Relaxed structures from a DFT study of these cases:
- the reaction OH* + Hhfac → hfac* + H2O (Hhfac = hexafluoroacetylacetone (enol)) on amorphous SiO2 with 4.1 OH per nm²
- the reaction Hhfac → hfac* + H* (by O-H scission, opening one of the surface's Si-O bonds; Hhfac = hexafluoroacetylacetone (enol)) on amorphous SiO2 with 4.1 OH per nm²
- hexafluoroacetylacetone (enol) adsorbed on amorphous SiO2 with 4.1 OH per nm²

They can include metastable forms and reference structures, such as a clean host or a free molecule. Learned potentials proposed many of the starting structures, and made any amorphous part.

A slab (C5F6H14O62Si29), relaxed in r2SCAN+rVV10 with the first 34 atoms held:
116
Lattice="12.0481 0 0 -0.1842 12.0409 0 0 0 32.5" pbc="T T F"
H 6.495 8.504 6
H 1.397 2.37 6.221
H 5.891 4.253 6.189
H 11.44 11.547 6.236
O 0.269 11.59 6.618
O 0.771 2.226 6.933
O 8.161 3.645 7.092
H 10.634 4.226 7.212
Si 6.606 3.958 7.436
Si 6.571 8.685 7.449
Si 0.771 0.764 7.654
O 7.192 10.182 7.744
H 2.94 4.14 7.884
Si 9.444 3.98 8.027
O 5.941 2.668 8.148
O 7.549 7.546 8.092
O 5.076 8.57 8.086
O 2.237 0.405 8.21
O 6.488 5.182 8.481
O 9.145 0.083 8.704
O 11.695 0.874 8.784
O 9.067 5.368 8.81
O 3.884 10.753 8.875
O 9.703 2.679 8.951
Si 7.654 6.183 8.968
Si 7.948 10.878 9
Si 3.326 0.06 9.346
Si 10.2 1.178 9.301
Si 4.285 9.267 9.312
O 8.806 9.659 9.647
O 2.968 8.441 9.835
O 6.863 11.426 10.101
O 5.329 9.28 10.562
O 2.308 11.819 10.685
Si 3.022 4.295 9.326
O 3.045 5.893 9.436
O 4.472 1.161 9.659
Si 5.366 2.511 9.667
O 4.386 3.742 9.991
O 1.81 3.601 10.151
O 7.326 6.422 10.536
Si 2.859 7.012 10.553
O 6.533 2.614 10.799
O 10.347 1.101 10.904
O 1.403 6.757 11.224
Si 9.192 9.476 11.217
O 11.731 3.281 11.54
O 10.67 10.017 11.512
O 4.134 7.023 11.57
Si 1.299 3.316 11.665
O 9.002 7.964 11.722
Si 7.101 11.493 11.703
O 9.034 3.186 11.769
Si 10.448 2.377 11.909
Si 4.962 8.394 11.909
Si 7.604 2.438 12.006
Si 7.662 7.076 11.97
Si 2.004 0.283 12.14
O 7.957 0.862 12.054
O 8.168 10.36 12.106
O 1.949 1.918 12.216
O 0.325 11.796 12.384
O 6.406 7.981 12.498
O 1.696 4.577 12.636
Si 1.176 6.127 12.705
O 5.85 11.314 12.711
O 3.97 9.254 12.845
Si 11.399 10.601 12.829
O 7.965 6.031 13.157
O 11.717 6.144 13.31
O 2.757 11.622 13.269
O 10.712 1.861 13.408
O 0.179 9.344 13.41
O 7.102 2.781 13.505
O 1.954 7.217 13.638
Si 3.363 10.269 13.949
O 10.328 11.263 13.885
Si 1.157 8.454 14.356
H 7.986 10.357 14.413
Si 5.944 11.268 14.361
Si 10.274 0.741 14.478
F 3.895 4.89 14.661
Si 8.287 6.364 14.729
O 8.731 1.032 14.844
Si 11.246 6.537 14.838
O 9.741 7.098 14.792
O 7.129 10.263 14.845
O 6.204 0.728 14.914
Si 7.33 1.881 14.864
O 2.273 9.495 14.872
O 4.563 10.678 14.931
H 7.015 8.185 15.172
O 7.146 7.259 15.416
O 0.177 7.714 15.417
O 8.43 4.973 15.566
O 11.23 0.963 15.768
O 11.239 5.217 15.784
H -0.014 4.664 15.856
H 9.341 4.794 15.853
C 3.446 4.851 15.924
O 1.527 3.426 15.988
H 7.475 3.687 16.1
F 2.58 5.855 16.099
O 7.113 2.78 16.17
C 2.749 3.5 16.193
H 11.343 0.244 16.392
H 1.244 1.817 16.472
C 3.558 2.437 16.681
F 4.485 5.043 16.74
H 4.623 2.561 16.819
O 1.666 1.029 16.918
C 2.941 1.28 17.057
F 3.06 11.011 17.417
F 4.984 0.249 17.645
C 3.665 0.172 17.807
F 3.396 0.296 19.12

A slab (C5F6H14O62Si29), relaxed in r2SCAN+rVV10 with the first 34 atoms held:
116
Lattice="12.0481 0 0 -0.1842 12.0409 0 0 0 32.5" pbc="T T F"
H 6.495 8.504 6
H 1.397 2.37 6.221
H 5.891 4.253 6.189
H 11.44 11.547 6.236
O 0.269 11.59 6.618
O 0.771 2.226 6.933
O 8.161 3.645 7.092
H 10.634 4.226 7.212
Si 6.606 3.958 7.436
Si 6.571 8.685 7.449
Si 0.771 0.764 7.654
O 7.192 10.182 7.744
H 2.94 4.14 7.884
Si 9.444 3.98 8.027
O 5.941 2.668 8.148
O 7.549 7.546 8.092
O 5.076 8.57 8.086
O 2.237 0.405 8.21
O 6.488 5.182 8.481
O 9.145 0.083 8.704
O 11.695 0.874 8.784
O 9.067 5.368 8.81
O 3.884 10.753 8.875
O 9.703 2.679 8.951
Si 7.654 6.183 8.968
Si 7.948 10.878 9
Si 3.326 0.06 9.346
Si 10.2 1.178 9.301
Si 4.285 9.267 9.312
O 8.806 9.659 9.647
O 2.968 8.441 9.835
O 6.863 11.426 10.101
O 5.329 9.28 10.562
O 2.308 11.819 10.685
Si 3.017 4.299 9.328
O 3.035 5.896 9.449
O 4.473 1.161 9.659
Si 5.364 2.512 9.667
O 4.38 3.74 9.992
O 1.798 3.618 10.153
O 7.319 6.422 10.534
Si 2.86 7.017 10.566
O 6.535 2.615 10.797
O 10.351 1.1 10.904
Si 9.198 9.474 11.215
O 1.416 6.773 11.266
O 10.681 10.003 11.504
O 11.725 3.287 11.556
O 4.138 7.029 11.579
Si 1.294 3.318 11.666
O 9.004 7.96 11.713
Si 7.105 11.489 11.705
O 9.039 3.179 11.781
Si 10.452 2.366 11.92
Si 4.963 8.402 11.912
Si 7.604 2.434 12.005
Si 7.659 7.082 11.961
Si 2.01 0.283 12.141
O 7.96 0.86 12.055
O 8.175 10.358 12.102
O 1.942 1.915 12.187
O 0.339 11.778 12.391
O 6.409 7.992 12.494
O 1.699 4.572 12.651
Si 1.186 6.124 12.739
O 5.862 11.315 12.725
O 3.97 9.259 12.85
Si 11.408 10.586 12.825
O 7.958 6.039 13.153
O 11.72 6.159 13.329
O 2.776 11.635 13.266
O 10.724 1.834 13.412
O 0.186 9.319 13.4
O 7.096 2.777 13.502
O 1.97 7.192 13.699
O 10.327 11.248 13.864
Si 3.372 10.283 13.954
F 3.809 2.801 14.357
Si 1.166 8.461 14.369
Si 5.955 11.272 14.377
Si 10.283 0.71 14.488
H 8.02 10.396 14.49
Si 8.266 6.43 14.712
Si 11.213 6.588 14.833
O 9.719 7.172 14.758
O 6.228 0.727 14.941
O 8.75 1.057 14.861
Si 7.338 1.892 14.867
O 2.278 9.508 14.874
O 7.139 10.262 14.861
O 4.576 10.672 14.94
F 1.794 2.393 15.072
H 7.029 8.283 15.145
C 3.002 2.83 15.428
O 7.114 7.341 15.355
O 0.18 7.725 15.436
O 8.401 5.066 15.594
O 11.225 0.741 15.8
O 11.148 5.277 15.799
H -0.059 4.804 15.903
O 1.849 4.879 15.911
H 9.315 4.895 15.883
H 7.519 3.732 16.049
C 2.929 4.265 15.987
O 7.152 2.829 16.153
F 3.501 1.993 16.345
H 11.06 1.4 16.475
H 5.011 4.197 16.633
C 4.107 4.789 16.576
H 2.282 6.306 16.624
C 4.044 6.036 17.137
O 2.995 6.812 17.111
F 5.405 7.895 17.634
F 6.301 5.922 17.816
C 5.18 6.626 17.959
F 4.827 6.587 19.258

A slab (C5F6H14O62Si29), relaxed in r2SCAN+rVV10 with the first 34 atoms held:
116
Lattice="12.0481 0 0 -0.1842 12.0409 0 0 0 32.5" pbc="T T F"
H 6.495 8.504 6
H 1.397 2.37 6.221
H 5.891 4.253 6.189
H 11.44 11.547 6.236
O 0.269 11.59 6.618
O 0.771 2.226 6.933
O 8.161 3.645 7.092
H 10.634 4.226 7.212
Si 6.606 3.958 7.436
Si 6.571 8.685 7.449
Si 0.771 0.764 7.654
O 7.192 10.182 7.744
H 2.94 4.14 7.884
Si 9.444 3.98 8.027
O 5.941 2.668 8.148
O 7.549 7.546 8.092
O 5.076 8.57 8.086
O 2.237 0.405 8.21
O 6.488 5.182 8.481
O 9.145 0.083 8.704
O 11.695 0.874 8.784
O 9.067 5.368 8.81
O 3.884 10.753 8.875
O 9.703 2.679 8.951
Si 7.654 6.183 8.968
Si 7.948 10.878 9
Si 3.326 0.06 9.346
Si 10.2 1.178 9.301
Si 4.285 9.267 9.312
O 8.806 9.659 9.647
O 2.968 8.441 9.835
O 6.863 11.426 10.101
O 5.329 9.28 10.562
O 2.308 11.819 10.685
Si 3.022 4.293 9.328
O 3.039 5.89 9.442
O 4.472 1.161 9.66
Si 5.368 2.511 9.669
O 4.387 3.742 9.992
O 1.811 3.595 10.151
O 7.325 6.42 10.536
Si 2.857 7.013 10.556
O 6.534 2.613 10.803
O 10.344 1.094 10.903
O 1.399 6.766 11.228
Si 9.191 9.476 11.218
O 11.729 3.271 11.54
O 10.668 10.017 11.515
O 4.131 7.026 11.573
Si 1.297 3.312 11.664
O 9.002 7.962 11.719
Si 7.099 11.491 11.705
O 9.038 3.178 11.775
Si 10.45 2.364 11.915
Si 4.962 8.395 11.909
Si 7.605 2.436 12.012
Si 7.661 7.077 11.968
Si 2.006 0.282 12.139
O 7.953 0.859 12.061
O 8.167 10.358 12.106
O 1.949 1.917 12.22
O 0.329 11.79 12.386
O 6.406 7.984 12.494
O 1.689 4.578 12.632
Si 1.171 6.127 12.705
O 5.849 11.31 12.714
Si 11.403 10.596 12.832
O 3.976 9.255 12.851
O 7.957 6.035 13.161
O 11.709 6.142 13.307
O 2.761 11.622 13.264
O 10.723 1.841 13.408
O 0.183 9.333 13.403
O 7.108 2.781 13.511
O 1.951 7.205 13.648
O 10.35 11.258 13.901
Si 3.36 10.27 13.95
Si 1.157 8.449 14.358
Si 5.945 11.267 14.364
Si 10.295 0.734 14.507
F 4.063 4.544 14.458
H 7.991 10.362 14.453
Si 8.26 6.396 14.73
Si 11.223 6.551 14.824
O 9.723 7.12 14.785
O 7.119 10.249 14.849
O 6.228 0.723 14.919
O 8.756 1.054 14.862
Si 7.347 1.884 14.872
O 2.273 9.49 14.869
O 4.555 10.694 14.936
H 7.02 8.246 15.162
O 7.125 7.312 15.392
O 0.17 7.707 15.414
O 1.751 2.951 15.461
H 1.478 2.002 15.628
O 8.379 5.017 15.591
C 3.572 4.443 15.701
O 11.183 0.94 15.837
H 11.935 4.622 15.784
O 11.186 5.227 15.773
F 2.621 5.383 15.849
C 2.977 3.064 15.927
H 9.285 4.829 15.885
H 11.908 0.35 16.058
H 7.441 3.7 16.106
O 7.113 2.782 16.175
O 1.912 0.532 16.293
C 3.671 2.077 16.555
F 4.554 4.698 16.56
C 3.02 0.824 16.762
H 4.674 2.258 16.914
F 3.08 10.628 17.538
F 4.835 11.9 17.646
C 3.502 11.869 17.733
F 3.35 0.197 18.987

A slab (C5F6H14O62Si29), relaxed in r2SCAN+rVV10 with the first 34 atoms held:
116
Lattice="12.0481 0 0 -0.1842 12.0409 0 0 0 32.5" pbc="T T F"
H 6.495 8.504 6
H 1.397 2.37 6.221
H 5.891 4.253 6.189
H 11.44 11.547 6.236
O 0.269 11.59 6.618
O 0.771 2.226 6.933
O 8.161 3.645 7.092
H 10.634 4.226 7.212
Si 6.606 3.958 7.436
Si 6.571 8.685 7.449
Si 0.771 0.764 7.654
O 7.192 10.182 7.744
H 2.94 4.14 7.884
Si 9.444 3.98 8.027
O 5.941 2.668 8.148
O 7.549 7.546 8.092
O 5.076 8.57 8.086
O 2.237 0.405 8.21
O 6.488 5.182 8.481
O 9.145 0.083 8.704
O 11.695 0.874 8.784
O 9.067 5.368 8.81
O 3.884 10.753 8.875
O 9.703 2.679 8.951
Si 7.654 6.183 8.968
Si 7.948 10.878 9
Si 3.326 0.06 9.346
Si 10.2 1.178 9.301
Si 4.285 9.267 9.312
O 8.806 9.659 9.647
O 2.968 8.441 9.835
O 6.863 11.426 10.101
O 5.329 9.28 10.562
O 2.308 11.819 10.685
Si 3.016 4.292 9.329
O 3.016 5.889 9.453
O 4.471 1.163 9.66
Si 5.366 2.513 9.669
O 4.383 3.744 9.99
O 1.804 3.592 10.15
O 7.322 6.421 10.536
Si 2.852 7.017 10.564
O 6.532 2.617 10.803
O 10.347 1.095 10.903
Si 9.195 9.474 11.217
O 1.403 6.788 11.259
O 10.674 10.009 11.516
O 11.727 3.275 11.551
O 4.133 7.024 11.572
Si 1.294 3.312 11.665
O 9.002 7.96 11.717
Si 7.103 11.488 11.704
O 9.037 3.176 11.782
Si 10.449 2.36 11.921
Si 4.961 8.395 11.907
Si 7.603 2.432 12.011
Si 7.658 7.08 11.967
Si 2.007 0.282 12.139
O 7.955 0.858 12.051
O 8.171 10.356 12.104
O 1.947 1.915 12.214
O 0.335 11.784 12.387
O 6.405 7.991 12.492
O 1.694 4.579 12.632
Si 1.175 6.127 12.726
O 5.854 11.309 12.717
O 3.96 9.25 12.843
Si 11.406 10.593 12.834
O 7.947 6.042 13.164
O 11.712 6.138 13.329
O 2.767 11.628 13.269
O 10.724 1.834 13.412
O 0.197 9.327 13.394
O 7.101 2.765 13.512
O 1.955 7.187 13.695
Si 3.363 10.269 13.946
O 10.355 11.257 13.896
Si 1.156 8.452 14.37
Si 5.955 11.258 14.366
Si 10.295 0.731 14.519
H 8.021 10.396 14.506
F 3.421 2.97 14.676
Si 8.245 6.42 14.731
O 8.74 1.014 14.845
Si 11.204 6.572 14.832
O 9.709 7.147 14.775
O 7.132 10.245 14.848
O 6.222 0.711 14.937
Si 7.349 1.869 14.872
O 2.273 9.5 14.881
O 4.567 10.671 14.931
F 1.296 2.914 15.138
H 7.027 8.284 15.161
O 7.114 7.346 15.383
O 0.155 7.726 15.424
O 8.359 5.049 15.602
C 2.532 2.805 15.657
H 11.837 4.596 15.772
O 11.142 5.26 15.8
H 0.03 0.809 15.911
O 11.115 0.927 15.881
H 9.265 4.863 15.899
H 7.455 3.7 16.087
O 1.825 0.587 16.24
O 7.14 2.778 16.171
C 2.729 1.436 16.337
F 2.689 3.805 16.537
C 3.951 1.239 17.022
H 4.72 1.998 17.034
H 2.335 11.377 17.119
C 4.161 0.033 17.629
F 5.93 10.782 17.674
O 3.126 11.087 17.654
C 5.276 11.74 18.345
F 6.252 0.765 18.434
F 5.025 11.287 19.578

A slab (C5F6H14O62Si29), relaxed in r2SCAN+rVV10 with the first 34 atoms held:
116
Lattice="12.0481 0 0 -0.1842 12.0409 0 0 0 32.5" pbc="T T F"
H 6.495 8.504 6
H 1.397 2.37 6.221
H 5.891 4.253 6.189
H 11.44 11.547 6.236
O 0.269 11.59 6.618
O 0.771 2.226 6.933
O 8.161 3.645 7.092
H 10.634 4.226 7.212
Si 6.606 3.958 7.436
Si 6.571 8.685 7.449
Si 0.771 0.764 7.654
O 7.192 10.182 7.744
H 2.94 4.14 7.884
Si 9.444 3.98 8.027
O 5.941 2.668 8.148
O 7.549 7.546 8.092
O 5.076 8.57 8.086
O 2.237 0.405 8.21
O 6.488 5.182 8.481
O 9.145 0.083 8.704
O 11.695 0.874 8.784
O 9.067 5.368 8.81
O 3.884 10.753 8.875
O 9.703 2.679 8.951
Si 7.654 6.183 8.968
Si 7.948 10.878 9
Si 3.326 0.06 9.346
Si 10.2 1.178 9.301
Si 4.285 9.267 9.312
O 8.806 9.659 9.647
O 2.968 8.441 9.835
O 6.863 11.426 10.101
O 5.329 9.28 10.562
O 2.308 11.819 10.685
Si 3.016 4.293 9.327
O 3.011 5.889 9.453
O 4.47 1.165 9.662
Si 5.365 2.516 9.667
O 4.385 3.747 9.99
O 1.809 3.577 10.144
O 7.324 6.42 10.536
Si 2.847 7.017 10.567
O 6.537 2.626 10.794
O 10.35 1.095 10.904
Si 9.196 9.477 11.217
O 1.401 6.774 11.263
O 10.677 10.012 11.512
O 11.736 3.27 11.551
O 4.132 7.024 11.57
Si 1.304 3.308 11.661
O 9 7.963 11.717
Si 7.106 11.492 11.704
O 9.047 3.18 11.78
Si 10.456 2.36 11.921
Si 4.959 8.395 11.907
O 7.956 0.866 12.042
Si 7.609 2.441 11.999
Si 7.656 7.082 11.967
Si 2.016 0.28 12.144
O 8.177 10.364 12.103
O 1.958 1.917 12.228
O 0.34 11.79 12.392
O 6.404 7.992 12.492
O 1.709 4.571 12.626
Si 1.185 6.119 12.739
O 5.86 11.316 12.719
O 3.963 9.257 12.837
Si 11.41 10.594 12.83
O 7.943 6.045 13.167
O 2.777 11.632 13.274
O 10.729 1.835 13.416
O 11.729 6.125 13.358
O 0.204 9.332 13.389
O 7.102 2.783 13.497
O 1.966 7.2 13.678
O 10.352 11.258 13.889
Si 3.377 10.272 13.951
F 4.583 5.592 14.404
Si 1.174 8.461 14.361
Si 5.956 11.28 14.369
Si 10.274 0.727 14.505
H 8.043 10.471 14.551
Si 8.259 6.446 14.724
O 9.726 7.161 14.747
O 8.714 0.997 14.812
Si 11.223 6.598 14.85
O 6.191 0.745 14.917
Si 7.339 1.88 14.853
O 2.287 9.501 14.874
O 7.149 10.293 14.867
O 4.586 10.659 14.931
H 7.072 8.335 15.139
O 7.142 7.397 15.37
O 0.176 7.751 15.428
O 2.038 4.565 15.574
O 8.372 5.084 15.614
C 4.226 5.517 15.695
H 1.461 3.146 15.778
O 11.054 0.914 15.897
H 12.009 1.018 15.934
C 3.23 4.354 15.873
O 11.16 5.33 15.874
H 9.264 4.92 15.958
O 1.557 2.194 16.134
O 7.162 2.801 16.15
H 7.49 3.719 16.056
F 3.676 6.675 16.055
H -0.044 4.991 16.186
C 3.72 3.109 16.356
F 5.326 5.319 16.426
C 2.814 2.099 16.498
F 2.362 11.808 16.542
H 4.756 2.974 16.632
C 3.12 0.785 17.194
F 4.422 0.568 17.296
F 2.594 0.824 18.43

A slab (C5F6H14O62Si29), relaxed in r2SCAN+rVV10 with the first 34 atoms held:
116
Lattice="12.0481 0 0 -0.1842 12.0409 0 0 0 32.5" pbc="T T F"
H 6.495 8.504 6
H 1.397 2.37 6.221
H 5.891 4.253 6.189
H 11.44 11.547 6.236
O 0.269 11.59 6.618
O 0.771 2.226 6.933
O 8.161 3.645 7.092
H 10.634 4.226 7.212
Si 6.606 3.958 7.436
Si 6.571 8.685 7.449
Si 0.771 0.764 7.654
O 7.192 10.182 7.744
H 2.94 4.14 7.884
Si 9.444 3.98 8.027
O 5.941 2.668 8.148
O 7.549 7.546 8.092
O 5.076 8.57 8.086
O 2.237 0.405 8.21
O 6.488 5.182 8.481
O 9.145 0.083 8.704
O 11.695 0.874 8.784
O 9.067 5.368 8.81
O 3.884 10.753 8.875
O 9.703 2.679 8.951
Si 7.654 6.183 8.968
Si 7.948 10.878 9
Si 3.326 0.06 9.346
Si 10.2 1.178 9.301
Si 4.285 9.267 9.312
O 8.806 9.659 9.647
O 2.968 8.441 9.835
O 6.863 11.426 10.101
O 5.329 9.28 10.562
O 2.308 11.819 10.685
Si 3.023 4.294 9.326
O 3.032 5.891 9.444
O 4.47 1.163 9.66
Si 5.367 2.512 9.669
O 4.389 3.746 9.99
O 1.814 3.588 10.146
O 7.326 6.418 10.537
Si 2.855 7.014 10.559
O 6.526 2.61 10.812
O 10.353 1.103 10.902
O 1.404 6.763 11.242
Si 9.19 9.474 11.218
O 11.729 3.292 11.534
O 10.668 10.014 11.516
O 4.134 7.024 11.571
Si 1.299 3.315 11.659
O 9.003 7.961 11.716
Si 7.103 11.493 11.706
O 9.031 3.192 11.756
Si 10.445 2.387 11.895
Si 4.965 8.393 11.908
O 7.97 0.86 12.048
Si 7.607 2.434 12.011
Si 7.663 7.075 11.969
Si 2.004 0.28 12.14
O 8.166 10.357 12.105
O 1.934 1.914 12.221
O 0.33 11.78 12.393
O 6.408 7.984 12.492
O 1.706 4.571 12.632
Si 1.186 6.122 12.722
O 5.857 11.33 12.724
O 3.977 9.258 12.844
Si 11.407 10.582 12.834
O 7.962 6.04 13.165
O 11.729 6.124 13.332
O 2.762 11.627 13.266
O 10.706 1.862 13.392
O 0.179 9.318 13.408
O 7.133 2.765 13.522
O 1.967 7.209 13.655
Si 3.367 10.272 13.945
O 10.35 11.251 13.9
Si 1.162 8.445 14.367
Si 5.947 11.278 14.376
Si 10.298 0.73 14.464
H 8.007 10.402 14.509
Si 8.276 6.415 14.731
F 3.767 3.768 14.761
Si 11.235 6.54 14.846
O 9.743 7.131 14.775
O 6.231 0.729 14.946
O 8.764 1.002 14.862
Si 7.368 1.874 14.887
O 2.271 9.503 14.864
O 7.12 10.258 14.858
O 4.559 10.69 14.934
H 7.042 8.275 15.153
O 7.146 7.342 15.387
O 0.187 7.699 15.428
O 8.394 5.044 15.602
F 2.238 5.088 15.565
O 11.297 0.928 15.739
H 11.725 1.814 15.814
C 2.991 4.012 15.825
H 11.904 4.592 15.845
O 11.17 5.228 15.8
H 9.304 4.87 15.899
O 0.876 2.938 16.009
C 2.098 2.782 16.133
H 7.504 3.705 16.098
O 7.207 2.777 16.19
H 0.481 0.347 16.533
C 2.839 1.654 16.577
H 3.909 1.803 16.655
F 3.784 4.305 16.86
C 2.383 0.46 17.071
O 1.021 11.96 17.082
F 3.037 10.337 17.559
F 4.446 11.976 17.681
C 3.175 11.622 17.868
F 2.89 11.77 19.174

A slab (H12O60Si29), relaxed in r2SCAN+rVV10 with the first 34 atoms held:
101
Lattice="12.0481 0 0 -0.1842 12.0409 0 0 0 32.5" pbc="T T F"
H 6.495 8.504 6
H 1.397 2.37 6.221
H 5.891 4.253 6.189
H 11.44 11.547 6.236
O 0.269 11.59 6.618
O 0.771 2.226 6.933
O 8.161 3.645 7.092
H 10.634 4.226 7.212
Si 6.606 3.958 7.436
Si 6.571 8.685 7.449
Si 0.771 0.764 7.654
O 7.192 10.182 7.744
H 2.94 4.14 7.884
Si 9.444 3.98 8.027
O 5.941 2.668 8.148
O 7.549 7.546 8.092
O 5.076 8.57 8.086
O 2.237 0.405 8.21
O 6.488 5.182 8.481
O 9.145 0.083 8.704
O 11.695 0.874 8.784
O 9.067 5.368 8.81
O 3.884 10.753 8.875
O 9.703 2.679 8.951
Si 7.654 6.183 8.968
Si 7.948 10.878 9
Si 3.326 0.06 9.346
Si 10.2 1.178 9.301
Si 4.285 9.267 9.312
O 8.806 9.659 9.647
O 2.968 8.441 9.835
O 6.863 11.426 10.101
O 5.329 9.28 10.562
O 2.308 11.819 10.685
Si 3.018 4.295 9.329
O 3.018 5.892 9.454
O 4.471 1.165 9.66
Si 5.367 2.514 9.67
O 4.387 3.747 9.989
O 1.81 3.596 10.157
O 7.322 6.419 10.536
Si 2.855 7.018 10.568
O 6.53 2.622 10.81
O 10.352 1.095 10.902
Si 9.196 9.473 11.215
O 1.409 6.779 11.27
O 11.73 3.277 11.547
O 10.681 9.997 11.503
O 4.136 7.026 11.574
Si 1.298 3.308 11.669
O 9.001 7.96 11.715
Si 7.106 11.491 11.705
O 9.043 3.18 11.777
Si 10.453 2.363 11.913
Si 4.96 8.4 11.91
O 7.966 0.861 12.036
Si 7.609 2.434 12.012
Si 7.655 7.082 11.966
Si 2.011 0.279 12.142
O 8.177 10.361 12.104
O 1.947 1.913 12.218
O 0.335 11.78 12.374
O 6.407 7.998 12.49
O 1.688 4.568 12.65
Si 1.178 6.119 12.737
O 5.862 11.323 12.724
O 3.963 9.253 12.847
Si 11.425 10.573 12.815
O 7.94 6.05 13.17
O 11.712 6.14 13.338
O 2.765 11.619 13.268
O 10.729 1.83 13.403
O 0.223 9.31 13.367
O 7.131 2.757 13.523
O 1.963 7.17 13.709
O 10.369 11.225 13.884
Si 3.369 10.273 13.957
Si 1.171 8.449 14.366
Si 5.951 11.276 14.377
Si 10.303 0.703 14.473
H 8.007 10.398 14.459
Si 8.234 6.459 14.73
O 8.746 0.934 14.811
Si 11.194 6.598 14.829
O 9.703 7.18 14.758
O 6.226 0.726 14.95
Si 7.383 1.85 14.876
O 2.28 9.494 14.883
O 7.136 10.261 14.85
O 4.573 10.671 14.937
H 7.026 8.338 15.134
O 7.109 7.401 15.367
O 0.153 7.743 15.42
O 8.342 5.107 15.63
O 11.255 0.961 15.757
O 11.11 5.303 15.82
H 11.832 4.674 15.874
H 9.25 4.923 15.924
H 7.533 3.698 16.071
O 7.313 2.753 16.187
H 11.06 0.511 16.581

A slab (C5F6H14O62Si29), relaxed in r2SCAN+rVV10 with the first 34 atoms held:
116
Lattice="12.0481 0 0 -0.1842 12.0409 0 0 0 32.5" pbc="T T F"
H 6.495 8.504 6
H 1.397 2.37 6.221
H 5.891 4.253 6.189
H 11.44 11.547 6.236
O 0.269 11.59 6.618
O 0.771 2.226 6.933
O 8.161 3.645 7.092
H 10.634 4.226 7.212
Si 6.606 3.958 7.436
Si 6.571 8.685 7.449
Si 0.771 0.764 7.654
O 7.192 10.182 7.744
H 2.94 4.14 7.884
Si 9.444 3.98 8.027
O 5.941 2.668 8.148
O 7.549 7.546 8.092
O 5.076 8.57 8.086
O 2.237 0.405 8.21
O 6.488 5.182 8.481
O 9.145 0.083 8.704
O 11.695 0.874 8.784
O 9.067 5.368 8.81
O 3.884 10.753 8.875
O 9.703 2.679 8.951
Si 7.654 6.183 8.968
Si 7.948 10.878 9
Si 3.326 0.06 9.346
Si 10.2 1.178 9.301
Si 4.285 9.267 9.312
O 8.806 9.659 9.647
O 2.968 8.441 9.835
O 6.863 11.426 10.101
O 5.329 9.28 10.562
O 2.308 11.819 10.685
Si 2.936 4.245 9.308
O 4.45 1.177 9.644
Si 5.312 2.537 9.638
O 2.755 5.818 9.617
O 1.744 3.3 9.87
O 4.328 3.771 9.97
O 7.323 6.428 10.534
Si 3.001 7.02 10.632
O 6.488 2.647 10.73
O 10.313 1.152 10.919
Si 9.145 9.519 11.261
Si 1.245 3.133 11.401
O 11.689 3.34 11.358
O 4.392 7 11.448
O 8.952 3.28 11.63
O 9.016 7.978 11.689
Si 7.056 11.564 11.702
Si 10.378 2.514 11.827
O 1.852 6.865 11.791
O 10.553 10.066 11.807
Si 7.539 2.526 11.938
Si 5.047 8.426 11.933
Si 7.691 7.087 11.956
Si 1.913 0.203 12.122
O 7.896 0.949 12.074
O 1.828 1.82 12.11
O 8.053 10.369 12.093
O 1.947 4.323 12.23
H 1.237 8.211 12.273
O 0.213 11.83 12.447
O 6.485 8.029 12.536
O 5.777 11.431 12.677
O 0.83 8.951 12.75
O 3.965 9.228 12.823
Si 1.686 5.714 12.935
O 8.03 6.032 13.126
Si 11.08 10.938 13.07
O 2.724 11.607 13.215
O 10.615 2.259 13.397
O 6.951 3.004 13.358
O 0.224 5.818 13.57
O 9.855 11.807 13.717
Si 3.37 10.286 13.918
O 2.856 5.938 14.075
F 3.597 3.045 14.162
Si 5.894 11.477 14.332
Si 0.783 9.114 14.352
O 11.628 10.203 14.431
Si 10.064 1.203 14.492
O 10.069 6.979 14.498
H 8.034 10.821 14.5
Si 8.555 6.396 14.626
O 6.102 0.966 14.819
Si 7.09 2.241 14.803
O 7.16 10.599 14.846
Si 11.558 6.515 14.857
O 2.226 9.628 14.86
O 4.553 10.791 14.882
O 8.603 1.661 14.972
F 1.657 3.618 14.967
H 7.3 8.281 15.015
C 3.007 3.747 15.13
C 3.392 5.219 15.063
O 4.677 7.854 15.073
O 0.41 7.804 15.229
O 7.595 7.438 15.383
O 8.606 5.033 15.518
O 11.064 1.182 15.761
H 11.513 0.359 15.966
O 6.646 3.217 15.997
H 9.445 4.891 15.98
C 4.241 5.707 15.983
C 4.714 7.082 16.001
H 7.226 3.995 16.067
O 11.432 5.444 16.074
H 0.04 4.748 16.16
F 3.313 3.193 16.296
H 4.577 5.036 16.759
F 5.84 8.739 17.295
C 5.263 7.552 17.372
F 6.138 6.667 17.878
F 4.23 7.635 18.238
